Relaxed structures: amorphous Nb90Al10 oxide

A learned potential made each cell by melting and quenching, and DFT then relaxed it at 0 K.

A cell of the glass, with its volume free (Al3Nb27O72), relaxed in r2SCAN+rVV10:
102
Lattice="11.6604 0 0 0 11.6604 0 0 0 11.6604" pbc="T T T"
O 11.416 6.013 0.006
O 11.36 8.949 0.043
Nb 4.957 7.119 0.36
O 1.834 0.398 0.578
O 2.018 4.285 0.587
Nb 0.541 10.728 0.573
Nb 0.163 4.391 0.806
O 3.597 2.118 1.099
O 6.474 7.012 1.296
O 1.872 9.532 1.314
O 9.75 7.303 1.591
O 3.682 7.522 1.714
Nb 7.84 8.522 1.908
O 11.151 11.459 1.884
O 6.384 9.607 2.173
Nb 2.641 3.075 2.338
O 0.76 2.938 2.424
O 10.904 4.942 2.404
O 9.093 9.9 2.4
Al 10.995 6.714 2.775
O 1.089 7.084 2.827
Nb 2.494 8.622 2.814
O 3.008 4.836 3.045
Nb 9.958 11.311 3.389
O 4.041 9.535 3.48
O 8.311 0.592 3.615
O 7.427 7.849 3.608
O 3.262 2.282 3.915
O 1.27 9.825 3.914
O 10.776 1.369 4.103
Nb 10.989 3.392 4.08
O 10.233 7.534 4.094
Nb 5.853 8.979 4.075
O 9.318 3.724 4.191
Nb 2.102 5.782 4.412
O 0.428 5.084 4.613
O 5.52 0.604 4.696
O 5.011 7.463 4.668
O 2.599 7.632 4.77
O 7.257 10.192 4.925
O 10.432 10.379 4.896
O 5.204 4.193 5.072
Nb 7.328 0.44 5.223
Nb 4.743 2.383 5.183
O 0.976 0.459 5.719
O 6.802 2.335 5.712
Nb 1.054 10.227 5.709
Nb 10.136 8.148 5.807
O 11.442 2.986 5.938
O 2.947 5.11 5.903
O 5.463 9.305 6.143
O 9.023 1.32 6.242
Nb 3.886 8.166 6.328
O 2.755 9.836 6.259
Nb 10.972 1.22 6.357
O 0.19 8.63 6.425
O 10.247 6.508 6.637
O 8.631 8.842 6.632
O 4.103 2.585 6.815
Nb 4.71 4.888 6.889
Al 7.073 9.622 6.874
O 5.022 6.685 7.044
O 9.124 4.277 7.128
O 7.157 11.386 7.146
Nb 7.809 3.024 7.21
O 2.458 7.317 7.372
O 11.198 10.944 7.387
O 6.372 4.197 7.557
O 8.04 6.545 8.128
O 11.127 1.777 8.188
Nb 9.785 5.721 8.336
O 4.131 9.093 8.322
O 3.836 4.881 8.618
O 6.794 9.09 8.627
O 7.766 2.007 8.727
Al 7.57 0.26 8.805
O 11.538 6.543 8.841
Nb 1.458 7.512 8.915
Nb 10.712 10.325 9.12
O 0.913 9.229 9.206
O 9.122 11.245 9.184
O 10.345 4.146 9.27
O 9.829 8.658 9.489
Nb 0.015 2.868 9.632
O 1.333 4.171 9.611
Nb 7.65 7.66 9.604
Nb 4.95 10.003 9.674
O 6.261 11.353 9.776
O 1.52 1.601 9.962
O 9.207 6.321 10.21
O 3.664 11.374 10.169
Nb 3.135 4.737 10.302
O 2.473 6.695 10.275
O 6.188 6.896 10.273
O 3.742 2.919 10.353
O 11.44 11.32 10.583
Nb 3.013 1.27 10.964
O 4.875 8.915 11.18
Nb 10.169 7.574 11.396
O 11.128 2.932 11.512
O 8.276 8.359 11.515
O 4.423 5.357 11.58

A cell of the glass, with its volume free (Al3Nb27O72), relaxed in r2SCAN+rVV10:
102
Lattice="11.6282 0 0 0 11.6282 0 0 0 11.6282" pbc="T T T"
Al 8.738 7.739 0.035
O 11.256 1.898 0.051
Nb 7.101 0.205 0.249
Nb 0.811 0.515 0.328
O 1.367 9.96 0.466
O 7.023 7.71 0.569
Nb 0.24 8.514 0.61
O 8.305 1.649 0.673
O 10.994 4.485 0.661
Nb 9.653 2.976 0.859
O 4.571 3.126 0.885
O 3.93 11.103 0.879
Al 3.279 4.237 0.966
O 4.32 8.506 0.984
O 2.29 1.452 1.11
O 3.739 5.884 1.316
O 0.992 6.641 1.337
Nb 4.243 1.425 1.476
O 7.628 10.604 1.543
O 8.514 4.286 1.727
O 9.165 7.171 1.739
O 11.471 0.154 1.934
O 6.084 0.792 2.008
Nb 3.446 9.814 2.216
O 10.344 2.459 2.524
O 2.341 4.12 2.475
O 11.511 8.871 2.468
Nb 2.662 6.331 2.75
Nb 8.583 5.831 2.784
O 6.609 6.191 2.823
O 2.423 8.204 2.857
O 2.026 10.656 3.04
O 3.997 1.628 3.314
Nb 7.283 11.399 3.368
O 8.9 0.544 3.479
Nb 10.891 0.937 3.61
O 4.676 10 3.612
O 10.25 5.583 3.704
O 0.905 1.865 3.909
O 1.385 5.642 4.04
Nb 0.751 9.388 4.034
O 3.998 6.185 4.088
O 5.683 3.991 4.236
O 7.678 9.826 4.238
Nb 1.623 3.579 4.256
Nb 5.859 6.079 4.541
O 11.328 10.84 4.524
O 6.222 0.84 4.688
Nb 4.926 2.465 4.803
O 7.938 6 4.763
O 0.048 7.876 4.947
O 5.719 7.989 5.037
O 3.155 3.259 5.228
Nb 11.36 5.974 5.224
O 2.43 9.246 5.247
O 0.261 4.04 5.448
O 10.196 1.659 5.45
Al 7.105 8.928 5.599
Nb 4.187 9.56 5.56
O 7.956 3.398 5.861
O 4.057 11.321 6.079
O 9.87 5.95 6.325
O 6.234 5.561 6.428
O 6.208 10.168 6.451
Nb 8.097 5.174 6.577
O 5.163 2.14 6.652
Nb 9.106 2.144 6.817
O 8.064 8.112 6.761
O 0.883 6.228 6.886
Nb 5.815 0.359 6.959
O 7.648 0.925 7.155
O 4.215 8.408 7.175
O 9.332 3.836 7.822
O 10.086 1.255 8.308
O 9.621 9.9 8.324
O 8.23 5.998 8.427
Nb 8.853 8.09 8.444
O 1.709 8.573 8.407
Nb 0.839 6.937 8.551
O 10.562 7.363 8.558
O 5.069 0.091 8.656
Nb 3.58 7.967 8.838
O 2.671 6.334 9.044
Nb 9.919 11.399 9.394
Nb 9.607 4.98 9.54
O 11.565 5.121 9.57
O 5.133 7.333 9.844
O 7.965 8.413 10.009
O 3.724 9.484 10.046
Nb 4.175 11.33 10.333
O 2.539 0.416 10.407
O 11.44 11.253 10.393
O 8.358 11.555 10.389
O 9.157 3.538 10.546
O 0.669 7.312 10.679
O 9.306 6.265 10.822
O 6.028 10.266 10.998
O 5.39 1.044 11.233
O 2.133 4.353 11.299
Nb 5.64 8.42 11.309
Nb 0.667 5.424 11.455
O 10.174 8.86 11.613

A cell of the glass, with its volume free (Al3Nb27O72), relaxed in r2SCAN+rVV10:
102
Lattice="11.0557 0 0 0 11.0557 0 0 0 11.0557" pbc="T T T"
O 6.99 4.276 0.015
O 8.036 8.2 0.111
Nb 5.503 10.976 0.068
O 3.128 0.145 0.173
O 1.448 6.088 0.213
O 9.981 10.249 0.181
O 7.354 0.14 0.261
O 1.977 2.615 0.845
O 9.948 4.107 0.878
Nb 9.036 0.622 1.04
O 4.726 2.002 1.097
O 4.456 5.244 1.103
Nb 0.973 7.761 1.238
O 10.171 7.791 1.232
O 3.298 8.144 1.211
O 7.926 2.167 1.608
Nb 0.36 3.146 1.626
Nb 4.706 7.02 1.648
Nb 8.117 3.972 1.656
O 1.26 9.559 1.725
Nb 3.044 10.291 1.824
O 4.954 10.251 1.786
O 10.636 1.528 1.931
O 8.235 5.969 2.026
Nb 8.196 7.737 2.01
O 6.333 7.935 2.142
Nb 4.979 2.806 2.745
O 6.366 4.056 2.684
O 8.754 10.843 2.734
O 1.51 6.948 2.89
O 2.801 0.629 3.012
O 0.841 3.911 3.234
O 9.096 3.727 3.347
O 4.307 6.718 3.524
O 8.918 8.412 3.69
O 5.708 1.529 3.833
O 3.517 3.454 3.788
O 2.834 9.276 3.962
O 0.26 10.587 4.174
Nb 2.341 7.485 4.466
Nb 9.503 11 4.499
O 6.916 6.793 4.64
Nb 2.028 0.108 4.773
O 9.419 5.804 4.762
O 9.705 1.659 4.91
O 1.521 1.817 4.944
Nb 1.968 3.811 4.868
Al 5.246 6.433 5.021
O 2.312 5.606 5.104
Nb 9.258 3.924 5.154
Al 6.57 1.458 5.345
Nb 8.555 7.402 5.289
O 0.813 7.905 5.37
O 7.587 0.031 5.472
O 7.56 2.917 5.538
O 5.418 4.876 5.803
O 3.654 0.293 5.905
O 11.008 3.918 5.862
O 4.042 7.45 5.984
O 9.58 9.594 6.011
O 7.359 8.339 6.51
O 1.274 10.401 6.534
O 5.511 2.042 6.717
O 2.337 3.472 6.748
O 8.122 4.949 6.772
Nb 6.398 3.851 7.026
O 9.724 7.16 7.013
Nb 0.267 8.981 6.977
Nb 7.723 10.023 7.249
Nb 4.279 0.514 7.656
O 6.07 10.66 7.657
O 10.844 1.952 7.773
Nb 0.843 3.518 7.918
Nb 3.896 7.93 7.863
O 1.688 7.98 7.893
O 8.747 0.398 8.054
O 3.703 9.768 8.116
O 0.812 5.472 8.19
Nb 9.186 5.843 8.316
O 7.528 2.872 8.397
O 5.601 7.767 8.353
O 5.604 4.761 8.487
O 2.867 1.318 8.569
O 10.544 9.474 8.599
O 9.879 4.062 8.65
Nb 9.174 2.07 8.751
O 8.134 9.003 8.972
O 7.682 6.339 9.192
O 3.335 6.636 9.243
O 1.626 3.153 9.526
Nb 1.42 6.692 9.478
O 10.251 6.853 9.643
O 4.971 1.103 9.683
Al 6.768 7.982 9.774
O 4.109 3.66 10.194
Nb 9.758 8.718 10.181
O 5.68 9.412 10.289
Nb 3.169 2.11 10.39
Nb 5.49 5.034 10.368
O 0.921 8.407 10.41
O 9.535 1.773 10.527
O 5.695 6.889 10.854

A cell of the glass, with its volume free (Al3Nb27O72), relaxed in r2SCAN+rVV10:
102
Lattice="11.6787 0 0 0 11.6787 0 0 0 11.6787" pbc="T T T"
O 8.417 7.257 0.177
O 1.99 2.05 0.272
O 5.828 7.694 0.274
Nb 4.24 8.491 0.527
O 0.228 9.322 0.499
O 10.653 2.538 0.738
Nb 8.812 2.969 0.655
O 3.676 4.098 0.73
Nb 8.772 11.232 0.754
O 5.108 1.504 0.982
O 4.624 10.346 1.033
O 8.255 4.87 1.146
Nb 6.931 6.153 1.183
O 0.642 0.161 1.609
O 5.501 5.312 1.985
O 9.945 10.487 2.049
O 7.294 11.426 1.964
Nb 5.369 0.021 2.13
O 7.996 2.59 2.215
O 3.883 7.838 2.239
Nb 0.456 10.184 2.292
Nb 3.674 4.809 2.578
O 1.905 5.565 2.596
O 7.173 7.384 2.715
O 2.277 9.817 2.863
O 0.165 7.992 3.001
O 3.538 3.039 3.236
O 3.939 0.247 3.34
O 9.515 1.043 3.484
O 5.553 9.793 3.453
O 6.044 1.452 3.622
Al 7.841 1.715 3.78
Nb 1.134 6.774 3.853
Nb 3.739 9.09 3.86
O 8.33 9.688 3.959
O 11.456 10.53 4.029
O 4.15 5.39 4.229
Nb 6.914 8.49 4.188
Nb 9.628 11.052 4.189
Nb 4.314 1.852 4.497
O 2.509 7.689 4.608
O 5.172 7.73 4.859
O 7.956 3.041 4.969
O 7.829 0.274 5.088
O 0.317 5.989 5.42
O 8.096 7.498 5.377
O 3.565 9.961 5.486
O 2.764 1.36 5.552
Al 4.952 6.12 5.59
O 5.188 3.095 5.679
O 6.585 5.434 5.83
O 4.976 0.461 6.057
O 10.057 11.15 6.106
O 6.411 9.71 6.217
O 1.239 10.71 6.204
Nb 6.964 3.493 6.404
Nb 6.708 0.063 6.599
Nb 2.991 11.44 6.565
O 4.003 5.504 6.923
Nb 7.929 6.509 6.949
O 11.627 1.776 7.119
Nb 11.541 11.617 7.137
O 9.897 6.875 7.248
O 7.096 1.824 7.3
Nb 11.575 6.102 7.27
O 6.405 7.438 7.428
O 8.235 4.604 7.501
O 2.28 3.389 8.002
O 11.433 4.445 8.003
Nb 5.72 9.225 7.992
O 4.087 10.592 8.041
O 2.046 0.302 8.19
O 4.032 8.062 8.25
Al 0.607 2.905 8.285
O 1.166 7.017 8.251
O 6.69 10.941 8.303
O 5.876 4.211 8.372
Nb 3.777 4.408 8.407
O 11.082 10.935 8.758
O 8.129 6.547 9.157
Nb 7.281 4.791 9.546
O 3.141 5.729 9.488
Nb 2.699 7.674 9.451
O 6.653 8.739 9.542
O 1.407 9.223 9.516
Nb 2.928 11.018 9.716
O 0.242 2.215 9.883
O 4.224 3.125 9.942
O 10.119 8.667 9.936
O 8.349 3.593 10.44
Nb 8.328 8.205 10.36
O 3.789 9.409 10.373
Nb 11.523 9.919 10.443
O 3.853 0.6 10.53
O 1.301 11.426 10.72
O 6.374 5.397 10.986
O 2.857 7.414 11.349
O 8.161 9.942 11.319
O 10.552 11.516 11.289
Nb 0.279 1.359 11.521
Nb 3.809 2.45 11.578
O 8.351 1.256 11.657
